Relaxed surfaces of Te2Ni9Si (P4mm)

Miller indices refer to the conventional cell with roughly a = 3.5 Å, c = 13.6 Å. A slab's termination, or an adsorbate's site, needn't be the most stable one. Unless it was free, the lattice is the bulk crystal's, which may come from another functional.

A (001) slab with H added as an adsorbate (HNi36Si4Te8, net moment 7.9 μB), relaxed in r2SCAN with the first 28 atoms held:
49
Lattice="7.1414 0 0 0 7.1414 0 0 0 24.3894" pbc="T T F"
Te 0 0 5.882
Te 3.571 0 5.882
Te 0 3.571 5.882
Te 3.571 3.571 5.882
Ni 1.785 0 7.625
Ni 5.356 0 7.625
Ni 0 1.785 7.625
Ni 3.571 1.785 7.625
Ni 1.785 3.571 7.625
Ni 5.356 3.571 7.625
Ni 0 5.356 7.625
Ni 3.571 5.356 7.625
Ni 0 0 9.274
Ni 3.571 0 9.274
Si 1.785 1.785 9.26
Si 5.356 1.785 9.26
Ni 0 3.571 9.274
Ni 3.571 3.571 9.274
Si 1.785 5.356 9.26
Si 5.356 5.356 9.26
Ni 1.785 0 10.903
Ni 5.356 0 10.903
Ni 0 1.785 10.903
Ni 3.571 1.785 10.903
Ni 1.785 3.571 10.903
Ni 5.356 3.571 10.903
Ni 0 5.356 10.903
Ni 3.571 5.356 10.903
Ni 0 0 12.541
Ni 3.571 0 12.568
Ni 1.791 1.791 12.618
Ni 5.351 1.791 12.618
Ni 0 3.571 12.568
Ni 3.571 3.571 12.569
Ni 1.791 5.351 12.618
Ni 5.351 5.351 12.618
H 0 0 14.257
Ni 1.799 0 14.31
Ni 5.342 0 14.31
Ni 0 1.799 14.31
Ni 3.571 1.787 14.289
Ni 1.787 3.571 14.289
Ni 5.355 3.571 14.289
Ni 0 5.342 14.31
Ni 3.571 5.355 14.289
Te 1.804 1.804 16.038
Te 5.337 1.804 16.038
Te 1.804 5.337 16.038
Te 5.337 5.337 16.038

A (001) slab with CO added as an adsorbate (CNi36OSi4Te8, net moment 8.7 μB), relaxed in r2SCAN with the first 28 atoms held:
50
Lattice="7.1414 0 0 0 7.1414 0 0 0 24.3894" pbc="T T F"
Te 1.785 1.785 5.875
Te 5.356 1.785 5.875
Te 1.785 5.356 5.875
Te 5.356 5.356 5.875
Ni 1.785 0 7.61
Ni 5.356 0 7.61
Ni 0 1.785 7.61
Ni 3.571 1.785 7.61
Ni 1.785 3.571 7.61
Ni 5.356 3.571 7.61
Ni 0 5.356 7.61
Ni 3.571 5.356 7.61
Ni 0 0 9.322
Ni 3.571 0 9.322
Ni 1.785 1.785 9.275
Ni 5.356 1.785 9.275
Ni 0 3.571 9.322
Ni 3.571 3.571 9.322
Ni 1.785 5.356 9.275
Ni 5.356 5.356 9.275
Ni 1.785 0 10.986
Ni 5.356 0 10.986
Ni 0 1.785 10.986
Ni 3.571 1.785 10.986
Ni 1.785 3.571 10.986
Ni 5.356 3.571 10.986
Ni 0 5.356 10.986
Ni 3.571 5.356 10.986
Si 1.785 1.785 12.624
Si 5.356 1.786 12.625
Ni 3.572 3.571 12.613
Ni 7.14 3.571 12.613
Si 1.786 5.356 12.625
Si 5.356 5.356 12.626
Ni -0.001 7.141 12.613
Ni 3.571 7.141 12.613
Ni 1.786 0 14.258
Ni 5.356 0 14.261
Ni 0 1.786 14.258
Ni 3.57 1.786 14.258
Ni 1.785 3.57 14.258
Ni 5.356 3.571 14.262
Ni 0 5.356 14.261
Ni 3.571 5.356 14.261
Te 0.001 0.001 16.002
Te 3.57 0.001 16.002
Te 0.002 3.57 16.003
Te 3.569 3.57 16.003
C 5.389 5.692 19.138
O 5.426 6.477 19.945

A (001) slab with CO added as an adsorbate (CNi36OSi4Te8, net moment 8.6 μB), relaxed in r2SCAN with the first 28 atoms held:
50
Lattice="7.1414 0 0 0 7.1414 0 0 0 24.3894" pbc="T T F"
Te 0 0 5.882
Te 3.571 0 5.882
Te 0 3.571 5.882
Te 3.571 3.571 5.882
Ni 1.785 0 7.625
Ni 5.356 0 7.625
Ni 0 1.785 7.625
Ni 3.571 1.785 7.625
Ni 1.785 3.571 7.625
Ni 5.356 3.571 7.625
Ni 0 5.356 7.625
Ni 3.571 5.356 7.625
Ni 0 0 9.274
Ni 3.571 0 9.274
Si 1.785 1.785 9.26
Si 5.356 1.785 9.26
Ni 0 3.571 9.274
Ni 3.571 3.571 9.274
Si 1.785 5.356 9.26
Si 5.356 5.356 9.26
Ni 1.785 0 10.903
Ni 5.356 0 10.903
Ni 0 1.785 10.903
Ni 3.571 1.785 10.903
Ni 1.785 3.571 10.903
Ni 5.356 3.571 10.903
Ni 0 5.356 10.903
Ni 3.571 5.356 10.903
Ni 0 0 12.568
Ni 3.571 0 12.568
Ni 1.785 1.785 12.614
Ni 5.356 1.785 12.614
Ni 0 3.571 12.568
Ni 3.571 3.571 12.568
Ni 1.785 5.356 12.615
Ni 5.356 5.356 12.615
Ni 1.785 -0.001 14.278
Ni 5.356 0 14.279
Ni -0.001 1.785 14.278
Ni 3.571 1.785 14.278
Ni 1.785 3.571 14.278
Ni 5.356 3.571 14.279
Ni 0 5.356 14.279
Ni 3.571 5.356 14.279
Te 1.785 1.786 16.007
Te 5.356 1.785 16.011
Te 1.785 5.356 16.011
Te 5.356 5.356 16.01
C 1.785 0.766 19.803
O 1.785 1.794 20.265
